Relaxed structures: Im-3m Nb(100) on Fm-3m LaTe(100)

2 cells of Nb(100) on 1 of LaTe(100), with [011] along [011]; the film is strained by −1.8% and −1.8% in the plane and +2.4% along its normal. The learned potential PET-MAD placed the film on the substrate, for up to three pairs of terminations. DFT then relaxed up to 6 Å on each side of the interface, with the rest of the substrate held and the rest of the film rigid, and the same atoms of each slab alone.

The interface (La4Nb14Te4), relaxed in r2SCAN+rVV10:
22
Lattice="4.5725 0 0 0 4.5725 0 0 0 35.84" pbc="T T F"
Te 0.015 4.565 6.921
La 2.302 2.28 7.333
La 0.008 4.566 10.254
Te 2.295 2.281 10.408
Te 4.572 0.021 13.444
La 2.285 2.309 13.628
La 4.559 0.062 16.648
Te 2.273 2.348 17.117
Nb 2.27 0.065 19.098
Nb 4.559 2.355 19.098
Nb 4.561 0.071 20.703
Nb 2.275 2.356 20.809
Nb 2.277 0.073 22.397
Nb 4.563 2.359 22.397
Nb 4.564 0.075 24.092
Nb 2.278 2.361 24.092
Nb 2.279 0.075 25.784
Nb 4.565 2.361 25.784
Nb 4.564 0.074 27.466
Nb 2.277 2.36 27.466
Nb 2.275 0.07 28.987
Nb 4.561 2.357 28.987

The strained slab of Im-3m Nb(100) alone (Nb14), relaxed in r2SCAN+rVV10:
14
Lattice="4.5725 0 0 0 4.5725 0 0 0 23.04" pbc="T T F"
Nb 2.28 0.08 6.599
Nb 4.566 2.366 6.599
Nb 4.566 0.081 8.161
Nb 2.28 2.368 8.161
Nb 2.28 0.083 9.813
Nb 4.566 2.369 9.813
Nb 4.568 0.084 11.517
Nb 2.281 2.37 11.517
Nb 2.282 0.084 13.209
Nb 4.568 2.37 13.209
Nb 4.567 0.082 14.891
Nb 2.281 2.369 14.891
Nb 2.278 0.079 16.412
Nb 4.564 2.365 16.412
